Relaxed structures from a DFT study of these cases:
- tricarbonyl(2,3-dimethylbutadiene)ruthenium adsorbed on a full inhibitor layer of bis(dimethylamino)dimethylsilane (bound by SiMe2(NMe2)2 + H* → SiC4H12N* + C2H7N; 0.7 per nm²) on methylated amorphous SiO2 (a model of SiOCH), with 2.8 Si-CH3 and 1.4 OH per nm²
- the reaction [C4H12NSi]* + Ru(dmbd)(CO)3 → [C4H12NSi]Ru(dmbd)(CO)2* + CO (Ru(dmbd)(CO)3 = tricarbonyl(2,3-dimethylbutadiene)ruthenium) at a full inhibitor layer of bis(dimethylamino)dimethylsilane (bound by SiMe2(NMe2)2 + H* → SiC4H12N* + C2H7N; 0.7 per nm²) on methylated amorphous SiO2 (a model of SiOCH), with 2.8 Si-CH3 and 1.4 OH per nm²
- the reaction Ru(dmbd)(CO)3 → Ru(dmbd)(CO)2* + CO (Ru(dmbd)(CO)3 = tricarbonyl(2,3-dimethylbutadiene)ruthenium) at a full inhibitor layer of bis(dimethylamino)dimethylsilane (bound by SiMe2(NMe2)2 + H* → SiC4H12N* + C2H7N; 0.7 per nm²) on methylated amorphous SiO2 (a model of SiOCH), with 2.8 Si-CH3 and 1.4 OH per nm²
- the reaction O-H* + Ru(dmbd)(CO)3 → O-Ru(CO)3(dmbd·H)* (Ru(dmbd)(CO)3 = tricarbonyl(2,3-dimethylbutadiene)ruthenium) at a full inhibitor layer of bis(dimethylamino)dimethylsilane (bound by SiMe2(NMe2)2 + H* → SiC4H12N* + C2H7N; 0.7 per nm²) on methylated amorphous SiO2 (a model of SiOCH), with 2.8 Si-CH3 and 1.4 OH per nm²

They can include metastable forms and reference structures, such as a clean host or a free molecule. Learned potentials proposed many of the starting structures, and made any amorphous part.

A slab (C17H41NO59RuSi30), relaxed in r2SCAN+rVV10 with the first 34 atoms held:
149
Lattice="12.0481 0 0 -0.1842 12.0409 0 0 0 30" pbc="T T F"
H 6.495 8.504 6
H 1.397 2.37 6.221
H 5.891 4.253 6.189
H 11.44 11.547 6.236
O 0.269 11.591 6.618
O 0.771 2.226 6.933
O 8.161 3.645 7.092
H 10.633 4.226 7.212
Si 6.606 3.958 7.436
Si 6.571 8.685 7.449
Si 0.771 0.764 7.654
O 7.192 10.182 7.744
H 2.94 4.14 7.884
Si 9.444 3.98 8.027
O 5.941 2.668 8.148
O 7.549 7.546 8.092
O 5.076 8.57 8.086
O 2.237 0.405 8.21
O 6.488 5.182 8.481
O 9.145 0.083 8.704
O 11.695 0.874 8.784
O 9.067 5.368 8.81
O 3.884 10.753 8.875
O 9.703 2.679 8.951
Si 7.654 6.183 8.968
Si 7.948 10.878 9.001
Si 3.326 0.06 9.346
Si 10.2 1.178 9.301
Si 4.285 9.267 9.312
O 8.806 9.659 9.647
O 2.968 8.441 9.835
O 6.863 11.426 10.101
O 5.329 9.28 10.562
O 2.308 11.819 10.685
Si 3.013 4.302 9.33
O 3.011 5.897 9.472
O 4.474 1.164 9.663
Si 5.365 2.516 9.669
O 4.379 3.745 9.989
O 1.795 3.609 10.148
O 7.303 6.473 10.513
Si 2.85 7.026 10.586
O 6.535 2.636 10.809
O 10.326 1.086 10.903
Si 9.206 9.486 11.213
O 1.412 6.791 11.304
O 11.728 3.26 11.547
O 10.682 10.038 11.485
O 4.137 7.035 11.586
Si 1.299 3.317 11.664
O 9.021 7.973 11.72
Si 7.095 11.469 11.713
Si 10.468 2.33 11.929
O 9.042 3.155 11.872
Si 7.676 7.096 11.949
Si 4.971 8.404 11.921
Si 7.576 2.417 12.036
Si 2.011 0.296 12.133
O 7.929 0.852 12.055
O 8.182 10.358 12.098
O 1.973 1.931 12.198
O 0.323 11.833 12.345
O 6.412 7.97 12.52
O 1.692 4.569 12.651
O 5.868 11.264 12.744
Si 1.164 6.116 12.767
Si 11.44 10.608 12.793
O 3.976 9.249 12.872
O 8.005 5.954 13.015
O 0.276 9.348 13.284
O 2.759 11.626 13.25
O 10.763 1.811 13.417
O 11.705 6.112 13.376
O 7.068 2.762 13.538
H 9.236 3.885 13.714
O 1.935 7.167 13.757
O 10.418 11.237 13.903
Si 3.351 10.287 13.956
Si 1.136 8.479 14.348
Si 5.97 11.251 14.407
Si 10.316 0.7 14.507
O 9.196 4.273 14.598
Si 8.503 5.755 14.555
H 8.272 10.355 14.7
O 8.757 0.987 14.804
H 7.03 9.113 14.816
O 6.207 0.736 14.927
Si 7.376 1.861 14.904
H 2.786 2.135 14.855
Si 11.285 6.485 14.944
O 9.694 6.811 14.941
O 2.261 9.506 14.88
O 4.537 10.709 14.947
H 1.043 2.42 14.966
C 7.274 10.146 15.075
H 6.237 5.372 15.364
O 0.055 7.856 15.381
C 1.938 2.188 15.546
C 7.08 5.985 15.688
H 6.762 7.029 15.669
O 11.155 0.922 15.845
H 11.349 4.199 15.862
H 0.832 5.06 16.11
C 11.792 5.161 16.116
N 1.786 0.922 16.244
H 2.128 3.027 16.236
H 7.286 10.228 16.165
H 3.859 0.606 16.381
H 4.658 8.743 16.396
C 7.266 2.75 16.503
H 4.207 6.983 16.464
H 11.515 10.208 16.459
H 6.347 3.33 16.59
H 8.118 3.398 16.689
H 7.316 5.734 16.722
Si 0.262 0.504 16.939
C 2.976 0.617 17.026
C 4.299 7.921 17.002
H 11.493 5.427 17.133
H 7.239 1.981 17.28
H 1.001 10.261 17.311
C 0.008 10.713 17.264
H 2.713 11.671 17.485
H 4.963 10.316 17.552
H 1.296 7.603 17.651
H 3.154 1.355 17.825
H 2.4 6.241 17.817
C 3.317 8.161 18.024
O 8.206 8.346 17.98
C 2.159 7.229 18.213
H 11.531 10.483 18.194
H 11.956 2.563 18.256
C 7.131 8.186 18.345
C 11.928 1.492 18.47
C 4.723 10.064 18.579
H 10.936 1.255 18.862
C 3.545 9.291 18.863
Ru 5.332 7.977 18.95
O 5.272 4.928 19.11
C 5.304 6.075 19.09
H 0.606 1.292 19.263
H 1.86 7.119 19.254
H 4.976 10.837 19.298
H 1.842 10.292 19.662
C 2.654 9.648 20.016
H 2.204 8.78 20.494
C 5.652 8.243 20.816
H 3.21 10.209 20.768
O 5.827 8.427 21.934

A slab (C17H41NO59RuSi30), relaxed in r2SCAN+rVV10 with the first 34 atoms held:
149
Lattice="12.0481 0 0 -0.1842 12.0409 0 0 0 30" pbc="T T F"
H 6.495 8.504 6
H 1.397 2.37 6.221
H 5.891 4.253 6.189
H 11.44 11.547 6.236
O 0.269 11.591 6.618
O 0.771 2.226 6.933
O 8.161 3.645 7.092
H 10.633 4.226 7.212
Si 6.606 3.958 7.436
Si 6.571 8.685 7.449
Si 0.771 0.764 7.654
O 7.192 10.182 7.744
H 2.94 4.14 7.884
Si 9.444 3.98 8.027
O 5.941 2.668 8.148
O 7.549 7.546 8.092
O 5.076 8.57 8.086
O 2.237 0.405 8.21
O 6.488 5.182 8.481
O 9.145 0.083 8.704
O 11.695 0.874 8.784
O 9.067 5.368 8.81
O 3.884 10.753 8.875
O 9.703 2.679 8.951
Si 7.654 6.183 8.968
Si 7.948 10.878 9.001
Si 3.326 0.06 9.346
Si 10.2 1.178 9.301
Si 4.285 9.267 9.312
O 8.806 9.659 9.647
O 2.968 8.441 9.835
O 6.863 11.426 10.101
O 5.329 9.28 10.562
O 2.308 11.819 10.685
Si 3.012 4.3 9.331
O 3.007 5.894 9.471
O 4.473 1.164 9.663
Si 5.366 2.517 9.67
O 4.381 3.746 9.989
O 1.799 3.602 10.152
O 7.304 6.47 10.514
Si 2.85 7.025 10.584
O 6.535 2.637 10.81
O 10.325 1.084 10.903
Si 9.207 9.484 11.212
O 1.413 6.792 11.304
O 11.729 3.256 11.549
O 10.686 10.029 11.481
O 4.139 7.033 11.583
Si 1.3 3.313 11.668
O 9.021 7.971 11.72
Si 7.097 11.469 11.712
Si 10.468 2.326 11.93
O 9.043 3.154 11.873
Si 7.676 7.094 11.95
Si 4.971 8.403 11.92
Si 7.577 2.417 12.036
Si 2.01 0.294 12.134
O 7.929 0.853 12.052
O 8.185 10.359 12.096
O 1.973 1.928 12.211
O 0.321 11.832 12.338
O 6.412 7.968 12.52
O 1.69 4.568 12.652
O 5.87 11.264 12.743
Si 1.164 6.115 12.765
Si 11.444 10.601 12.787
O 3.975 9.246 12.871
O 8.007 5.956 13.02
O 0.291 9.346 13.273
O 2.752 11.62 13.254
O 10.762 1.803 13.416
O 11.705 6.119 13.373
O 7.07 2.759 13.54
H 9.236 3.883 13.71
O 1.94 7.161 13.758
O 10.418 11.225 13.896
Si 3.351 10.282 13.957
Si 1.141 8.475 14.343
Si 5.97 11.25 14.406
Si 10.313 0.687 14.5
O 9.204 4.272 14.595
Si 8.508 5.752 14.558
H 8.27 10.334 14.693
O 8.752 0.971 14.791
H 7.014 9.105 14.805
O 6.205 0.732 14.93
Si 7.378 1.854 14.903
Si 11.291 6.488 14.945
O 9.699 6.807 14.949
O 2.266 9.499 14.885
O 4.537 10.709 14.943
H 2.875 1.977 15.046
C 7.269 10.134 15.069
H 1.165 2.417 15.151
H 6.245 5.366 15.379
O 0.057 7.864 15.379
C 2.027 2.084 15.732
C 7.09 5.979 15.697
H 6.772 7.023 15.682
O 11.145 0.908 15.839
H 11.357 4.204 15.86
H 0.854 5.05 16.076
C 11.815 5.162 16.107
H 7.285 10.209 16.16
N 1.745 0.811 16.375
H 3.784 0.343 16.528
C 7.283 2.742 16.504
H 2.282 2.877 16.454
H 4.26 7.161 16.464
H 4.794 8.899 16.492
H 6.367 3.323 16.599
H 8.139 3.386 16.683
H 7.335 5.728 16.729
H 0.255 10.124 16.76
Si 0.171 0.531 17.022
C 2.882 0.329 17.145
H 11.54 5.43 17.13
C 4.403 8.061 17.054
H 7.259 1.972 17.28
C 11.859 10.787 17.504
H 2.536 11.337 17.459
H 10.801 10.524 17.591
H 1.387 7.865 17.704
H 5.196 10.384 17.733
H 2.417 6.441 17.774
H 3.085 0.939 18.042
O 8.33 8.254 18.042
H 11.842 2.706 18.129
C 3.438 8.291 18.095
C 2.232 7.413 18.233
C 11.802 1.66 18.443
C 7.25 8.118 18.4
H 0.277 10.571 18.468
C 4.948 10.084 18.745
H 10.796 1.467 18.826
O 5.223 4.904 18.962
C 5.317 6.046 19.014
Ru 5.442 7.949 18.994
C 3.731 9.359 18.993
H 0.455 1.534 19.272
H 1.933 7.253 19.269
H 5.245 10.797 19.506
H 2.134 10.455 19.873
C 2.87 9.701 20.171
H 2.331 8.846 20.573
C 5.757 8.075 20.876
H 3.471 10.14 20.968
O 5.918 8.172 22.007

A slab (C17H41NO59RuSi30), relaxed in r2SCAN+rVV10 with the first 34 atoms held:
149
Lattice="12.0481 0 0 -0.1842 12.0409 0 0 0 30" pbc="T T F"
H 6.495 8.504 6
H 1.397 2.37 6.221
H 5.891 4.253 6.189
H 11.44 11.547 6.236
O 0.269 11.591 6.618
O 0.771 2.226 6.933
O 8.161 3.645 7.092
H 10.633 4.226 7.212
Si 6.606 3.958 7.436
Si 6.571 8.685 7.449
Si 0.771 0.764 7.654
O 7.192 10.182 7.744
H 2.94 4.14 7.884
Si 9.444 3.98 8.027
O 5.941 2.668 8.148
O 7.549 7.546 8.092
O 5.076 8.57 8.086
O 2.237 0.405 8.21
O 6.488 5.182 8.481
O 9.145 0.083 8.704
O 11.695 0.874 8.784
O 9.067 5.368 8.81
O 3.884 10.753 8.875
O 9.703 2.679 8.951
Si 7.654 6.183 8.968
Si 7.948 10.878 9.001
Si 3.326 0.06 9.346
Si 10.2 1.178 9.301
Si 4.285 9.267 9.312
O 8.806 9.659 9.647
O 2.968 8.441 9.835
O 6.863 11.426 10.101
O 5.329 9.28 10.562
O 2.308 11.819 10.685
Si 3.017 4.299 9.331
O 3.013 5.894 9.471
O 4.473 1.164 9.662
Si 5.369 2.514 9.672
O 4.386 3.746 9.99
O 1.804 3.6 10.151
O 7.303 6.465 10.515
Si 2.848 7.025 10.582
O 6.533 2.623 10.818
O 10.325 1.085 10.902
Si 9.2 9.479 11.212
O 1.406 6.793 11.292
O 11.726 3.262 11.535
O 10.677 10.029 11.476
O 4.133 7.035 11.587
Si 1.297 3.317 11.665
O 9.019 7.965 11.719
Si 7.095 11.468 11.714
Si 10.466 2.333 11.923
O 9.041 3.157 11.861
Si 4.971 8.402 11.919
Si 7.583 2.411 12.042
Si 7.675 7.088 11.952
Si 1.999 0.298 12.128
O 7.94 0.845 12.065
O 8.172 10.347 12.097
O 1.966 1.932 12.213
O 0.309 11.839 12.325
O 6.41 7.962 12.519
O 1.683 4.574 12.646
O 5.863 11.275 12.744
Si 1.155 6.12 12.755
Si 11.432 10.609 12.779
O 3.983 9.251 12.875
O 8.005 5.953 13.027
O 0.284 9.36 13.269
O 2.73 11.619 13.255
O 10.757 1.82 13.41
O 11.696 6.128 13.36
O 7.094 2.753 13.551
H 9.24 3.883 13.744
O 1.931 7.169 13.743
O 10.402 11.237 13.879
Si 3.35 10.287 13.951
Si 1.133 8.481 14.333
Si 5.966 11.256 14.408
Si 10.347 0.702 14.505
O 9.19 4.278 14.624
Si 8.5 5.761 14.57
H 7.031 9.104 14.747
H 8.262 10.359 14.708
O 6.241 0.73 14.941
O 8.797 1 14.858
Si 7.403 1.861 14.923
Si 11.288 6.491 14.935
O 2.259 9.503 14.877
O 4.521 10.74 14.944
O 9.697 6.812 14.95
C 7.259 10.125 15.057
H 6.227 5.414 15.383
O 0.05 7.869 15.368
C 7.082 6.011 15.705
H 6.782 7.061 15.687
O 11.286 0.889 15.778
H 11.433 4.186 15.799
H 2.659 0.907 15.913
H 0.876 5.106 16.084
C 11.832 5.16 16.083
H 7.253 10.16 16.15
H 4.785 8.748 16.376
C 7.259 2.763 16.512
H 6.34 3.348 16.565
H 4.208 7.035 16.586
H 2.044 11.386 16.637
H 8.108 3.41 16.716
H 7.317 5.758 16.739
H 0.125 10.17 16.799
C 2.441 0.391 16.861
C 4.346 8.012 17.038
H 1.89 3 17.098
H 11.514 5.386 17.104
H 10.471 10.337 17.181
Si 11.775 0.491 17.312
H 7.204 2.003 17.296
H 5.172 10.401 17.403
H 3.356 0.416 17.463
C 11.471 10.684 17.457
N 1.339 1.006 17.583
H 1.291 7.971 17.61
H 2.296 6.557 17.906
C 1.657 2.37 17.969
C 3.344 8.419 17.987
O 8.217 8.264 18.117
H 10.532 2.43 18.232
C 2.117 7.587 18.216
H 9.619 0.934 18.38
C 4.873 10.256 18.433
C 10.618 1.368 18.473
H 0.826 2.828 18.506
C 7.126 8.208 18.467
H 11.667 10.35 18.479
H 2.533 2.383 18.628
C 3.62 9.611 18.718
Ru 5.297 8.176 19.016
H 5.152 11.069 19.096
C 5.105 6.299 19.314
H 1.795 7.581 19.257
H 2.023 10.885 19.3
O 4.971 5.165 19.421
H 10.926 1.276 19.516
C 2.702 10.162 19.766
H 2.1 9.399 20.256
H 3.27 10.699 20.527
C 5.547 8.593 20.866
O 5.675 8.873 21.971

A slab (C8H31NO56Si30), relaxed in r2SCAN+rVV10 with the first 34 atoms held:
126
Lattice="12.0481 0 0 -0.1842 12.0409 0 0 0 27.5" pbc="T T F"
H 6.495 8.504 6
H 1.397 2.37 6.221
H 5.891 4.253 6.189
H 11.44 11.547 6.235
O 0.269 11.591 6.618
O 0.771 2.226 6.933
O 8.161 3.645 7.092
H 10.633 4.226 7.212
Si 6.606 3.958 7.436
Si 6.571 8.685 7.449
Si 0.771 0.764 7.654
O 7.192 10.182 7.743
H 2.94 4.14 7.884
Si 9.444 3.98 8.027
O 5.941 2.668 8.148
O 7.549 7.546 8.092
O 5.076 8.57 8.086
O 2.237 0.405 8.21
O 6.488 5.182 8.481
O 9.145 0.083 8.704
O 11.695 0.874 8.784
O 9.067 5.368 8.81
O 3.884 10.753 8.875
O 9.703 2.679 8.951
Si 7.654 6.183 8.968
Si 7.948 10.878 9
Si 3.326 0.06 9.347
Si 10.2 1.178 9.301
Si 4.285 9.267 9.312
O 8.806 9.659 9.647
O 2.968 8.441 9.835
O 6.863 11.426 10.101
O 5.329 9.28 10.562
O 2.308 11.819 10.685
Si 3.013 4.3 9.33
O 3.01 5.895 9.467
O 4.473 1.164 9.662
Si 5.365 2.516 9.669
O 4.381 3.746 9.989
O 1.798 3.603 10.148
O 7.306 6.467 10.516
Si 2.85 7.024 10.581
O 6.536 2.635 10.807
O 10.324 1.088 10.904
Si 9.208 9.485 11.213
O 1.41 6.789 11.296
O 11.728 3.26 11.543
O 10.684 10.034 11.486
O 4.138 7.031 11.581
Si 1.299 3.314 11.664
O 9.02 7.972 11.72
Si 7.095 11.468 11.713
Si 10.467 2.333 11.929
O 9.04 3.157 11.875
Si 4.967 8.402 11.918
Si 7.575 2.416 12.035
Si 7.674 7.097 11.951
Si 2.014 0.293 12.136
O 7.929 0.851 12.054
O 8.184 10.358 12.096
O 1.972 1.928 12.205
O 0.325 11.831 12.348
O 6.409 7.971 12.518
O 1.689 4.568 12.648
O 5.868 11.259 12.743
Si 1.162 6.116 12.759
Si 11.439 10.606 12.795
O 3.968 9.246 12.863
O 7.998 5.967 13.033
O 0.275 9.349 13.291
O 2.76 11.621 13.255
O 10.764 1.816 13.417
O 11.702 6.117 13.367
O 7.061 2.757 13.536
H 9.208 3.892 13.739
O 1.935 7.166 13.746
O 10.41 11.239 13.897
Si 3.355 10.279 13.958
Si 1.14 8.474 14.348
Si 5.972 11.238 14.406
Si 10.315 0.702 14.504
O 9.164 4.281 14.622
Si 8.498 5.775 14.572
H 7.073 9.115 14.732
H 8.29 10.383 14.702
O 8.756 0.992 14.802
O 6.207 0.723 14.927
Si 7.369 1.855 14.9
H 2.867 1.975 14.94
Si 11.296 6.483 14.941
O 9.706 6.814 14.95
O 2.266 9.497 14.883
O 4.546 10.686 14.945
H 1.146 2.375 15.023
C 7.291 10.135 15.051
H 6.23 5.463 15.431
O 0.064 7.85 15.386
C 2.016 2.094 15.62
C 7.099 6.05 15.729
H 6.814 7.104 15.709
O 11.154 0.925 15.838
H 11.395 4.175 15.792
H 0.849 5.068 16.112
C 11.807 5.139 16.088
H 7.279 10.163 16.143
N 1.769 0.849 16.329
H 2.249 2.93 16.3
H 3.811 0.39 16.477
C 7.244 2.757 16.492
H 6.351 3.381 16.53
H 8.118 3.366 16.702
H 0.109 10.144 16.715
H 7.358 5.797 16.758
Si 0.208 0.567 17.005
C 2.927 0.451 17.117
H 11.47 5.365 17.103
H 7.146 1.998 17.273
C 11.879 10.834 17.513
H 2.587 11.505 17.556
H 10.83 10.645 17.754
H 3.152 1.164 17.929
H 11.915 2.754 18.104
C 11.871 1.71 18.426
H 0.419 10.585 18.398
H 10.874 1.528 18.833
H 0.543 1.583 19.239

A slab (C8H31NO56Si30), relaxed in r2SCAN+rVV10 with the first 34 atoms held:
126
Lattice="12.0481 0 0 -0.1842 12.0409 0 0 0 27.5" pbc="T T F"
H 6.495 8.504 6
H 1.397 2.37 6.221
H 5.891 4.253 6.189
H 11.44 11.547 6.235
O 0.269 11.591 6.618
O 0.771 2.226 6.933
O 8.161 3.645 7.092
H 10.633 4.226 7.212
Si 6.606 3.958 7.436
Si 6.571 8.685 7.449
Si 0.771 0.764 7.654
O 7.192 10.182 7.743
H 2.94 4.14 7.884
Si 9.444 3.98 8.027
O 5.941 2.668 8.148
O 7.549 7.546 8.092
O 5.076 8.57 8.086
O 2.237 0.405 8.21
O 6.488 5.182 8.481
O 9.145 0.083 8.704
O 11.695 0.874 8.784
O 9.067 5.368 8.81
O 3.884 10.753 8.875
O 9.703 2.679 8.951
Si 7.654 6.183 8.968
Si 7.948 10.878 9
Si 3.326 0.06 9.347
Si 10.2 1.178 9.301
Si 4.285 9.267 9.312
O 8.806 9.659 9.647
O 2.968 8.441 9.835
O 6.863 11.426 10.101
O 5.329 9.28 10.562
O 2.308 11.819 10.685
Si 3.015 4.301 9.329
O 3.012 5.895 9.469
O 4.473 1.164 9.662
Si 5.365 2.515 9.669
O 4.382 3.746 9.99
O 1.799 3.604 10.146
O 7.304 6.466 10.515
Si 2.848 7.024 10.582
O 6.534 2.63 10.808
O 10.324 1.089 10.904
Si 9.202 9.485 11.215
O 1.407 6.788 11.294
O 11.726 3.263 11.539
O 10.677 10.035 11.496
O 4.134 7.033 11.585
Si 1.298 3.315 11.661
O 9.017 7.971 11.721
Si 7.093 11.47 11.713
Si 10.466 2.336 11.926
O 9.038 3.158 11.874
Si 7.671 7.095 11.95
Si 4.966 8.404 11.919
Si 7.576 2.414 12.036
Si 2.008 0.293 12.133
O 7.933 0.85 12.058
O 8.175 10.354 12.099
O 1.97 1.929 12.201
O 0.317 11.836 12.339
O 6.407 7.968 12.518
O 1.687 4.569 12.647
O 5.863 11.271 12.742
Si 1.158 6.116 12.757
Si 11.437 10.612 12.798
O 3.973 9.25 12.869
O 7.997 5.963 13.03
O 0.275 9.359 13.298
O 2.747 11.617 13.255
O 10.764 1.824 13.415
O 11.698 6.113 13.363
O 7.062 2.756 13.537
H 9.219 3.891 13.742
O 1.929 7.166 13.746
O 10.418 11.249 13.908
Si 3.35 10.281 13.961
Si 1.137 8.476 14.352
Si 5.967 11.243 14.406
Si 10.322 0.715 14.508
O 9.162 4.279 14.626
Si 8.495 5.772 14.57
H 7.077 9.118 14.679
H 8.284 10.396 14.731
O 8.766 1.006 14.817
O 6.217 0.724 14.936
Si 7.373 1.861 14.904
H 2.871 1.988 14.899
H 1.132 2.312 14.935
Si 11.292 6.478 14.938
O 9.703 6.811 14.949
O 2.269 9.491 14.889
O 4.537 10.703 14.948
C 7.278 10.127 15.043
H 6.225 5.457 15.424
O 0.058 7.846 15.383
C 2 2.084 15.555
C 7.092 6.049 15.722
H 6.804 7.102 15.69
O 11.172 0.942 15.838
H 11.411 4.167 15.785
H 0.849 5.08 16.118
C 11.807 5.136 16.086
H 7.235 10.114 16.135
H 2.181 2.943 16.222
N 1.794 0.847 16.293
H 3.849 0.452 16.494
C 7.233 2.762 16.495
H 6.313 3.344 16.546
H 11.574 10.204 16.458
H 8.081 3.41 16.695
H 7.345 5.806 16.754
Si 0.24 0.511 16.966
C 2.956 0.539 17.117
H 11.46 5.354 17.099
H 7.181 2.001 17.278
C -0.114 10.739 17.34
H 0.827 10.274 17.635
H 2.638 11.629 17.636
H 3.147 1.32 17.872
H 11.211 10.569 18.142
H -0.041 2.623 18.216
C 11.922 1.561 18.461
H 10.911 1.384 18.836
H 0.572 1.35 19.276

A slab (C17H41NO59RuSi30), relaxed in r2SCAN+rVV10 with the first 34 atoms held:
149
Lattice="12.0481 0 0 -0.1842 12.0409 0 0 0 30" pbc="T T F"
H 6.495 8.504 6
H 1.397 2.37 6.221
H 5.891 4.253 6.189
H 11.44 11.547 6.235
O 0.269 11.591 6.618
O 0.771 2.226 6.933
O 8.161 3.645 7.092
H 10.633 4.226 7.212
Si 6.606 3.958 7.436
Si 6.571 8.685 7.449
Si 0.771 0.764 7.654
O 7.192 10.182 7.744
H 2.94 4.14 7.884
Si 9.444 3.98 8.027
O 5.941 2.668 8.148
O 7.549 7.546 8.092
O 5.076 8.57 8.086
O 2.237 0.405 8.21
O 6.488 5.182 8.481
O 9.145 0.083 8.704
O 11.695 0.874 8.784
O 9.067 5.368 8.81
O 3.884 10.753 8.875
O 9.703 2.679 8.951
Si 7.654 6.183 8.968
Si 7.948 10.878 9.001
Si 3.326 0.06 9.346
Si 10.2 1.178 9.301
Si 4.285 9.267 9.312
O 8.806 9.659 9.647
O 2.968 8.441 9.835
O 6.863 11.426 10.101
O 5.329 9.28 10.562
O 2.308 11.819 10.685
Si 3.026 4.312 9.32
O 3.101 5.909 9.399
O 4.471 1.157 9.656
Si 5.353 2.51 9.653
O 4.369 3.73 9.995
O 1.795 3.679 10.163
Si 2.88 7.006 10.53
O 7.368 6.375 10.561
O 6.535 2.624 10.753
O 10.304 1.081 10.909
O 1.407 6.756 11.148
Si 9.196 9.468 11.221
O 11.698 3.258 11.478
O 10.666 10.032 11.529
O 4.136 7.014 11.567
O 9.014 3.186 11.739
Si 1.258 3.345 11.654
O 9.006 7.955 11.729
Si 7.097 11.478 11.71
Si 10.42 2.373 11.889
Si 4.967 8.387 11.901
Si 7.573 2.464 11.976
Si 7.692 7.034 12.006
Si 1.989 0.306 12.128
O 7.874 0.88 12.099
O 8.188 10.371 12.095
O 1.946 1.953 12.185
O 0.292 11.865 12.356
O 6.414 7.955 12.463
Si 1.065 6.198 12.626
O 1.535 4.621 12.657
O 5.865 11.201 12.719
Si 11.362 10.684 12.835
O 3.966 9.227 12.852
O 11.567 6.407 13.077
O 2.728 11.605 13.246
O 7.969 6.039 13.265
O 10.688 1.922 13.41
O 7.038 2.913 13.434
O 0.164 9.458 13.454
O 1.871 7.228 13.605
Si 3.345 10.261 13.937
O 10.3 11.374 13.879
Si 1.105 8.48 14.341
Si 5.938 11.307 14.372
Si 10.187 0.831 14.492
H 10.862 4.226 14.626
H 7.954 9.841 14.578
O 6.063 0.835 14.728
Si 11.09 6.636 14.654
O 9.629 7.344 14.731
H 6.295 8.189 14.719
O 8.649 1.22 14.829
Si 7.199 1.99 14.785
H 2.703 2.035 14.881
H 0.963 2.351 14.945
Si 8.194 6.516 14.856
O 2.275 9.46 14.875
O 4.544 10.681 14.919
H 5.86 6.555 15.162
C 7.336 10.46 15.225
H 0.351 4.721 15.327
C 11.324 4.926 15.328
C 6.6 7.348 15.326
O 0.087 7.72 15.357
C 1.834 2.088 15.545
H 7.983 11.186 15.712
O 11 1.011 15.865
H 6.906 9.834 16.002
O 8.486 5.472 16.053
N 1.636 0.803 16.199
H 5.738 3.238 16.187
H 11.502 10.164 16.201
H 3.697 0.429 16.309
H 2.017 2.905 16.264
C 6.789 2.946 16.274
H 10.928 4.695 16.31
H 7.388 3.845 16.372
H 6.537 7.623 16.378
Si 0.1 0.445 16.894
C 2.818 0.417 16.957
C 11.731 10.661 17.145
H 6.88 2.319 17.163
H 2.53 11.444 17.349
H 6.378 5.421 17.442
H 0.558 10.17 17.575
H 3.018 1.1 17.801
H 8.878 4.122 17.794
H 10.886 10.484 17.817
C 10.84 6.358 17.93
C 8.536 7.898 17.899
O 8.372 9.03 17.914
Ru 8.841 6.091 18.018
O 11.917 6.56 18.239
H 9.132 2.55 18.312
H 11.945 2.439 18.35
C 6.8 5.634 18.427
C 11.899 1.357 18.506
C 8.896 3.532 18.742
H 6.25 6.484 18.838
H 10.938 1.119 18.969
H 0.634 1.093 19.222
H 4.52 4.513 19.32
H 9.75 3.784 19.375
C 6.654 4.456 19.35
C 7.589 3.5 19.484
H 7.426 1.374 19.691
C 8.957 6.356 19.866
C 5.328 4.434 20.054
C 7.467 2.266 20.326
H 5.157 3.538 20.647
H 5.233 5.303 20.712
H 8.35 2.148 20.963
H 6.59 2.262 20.968
O 8.99 6.542 20.994
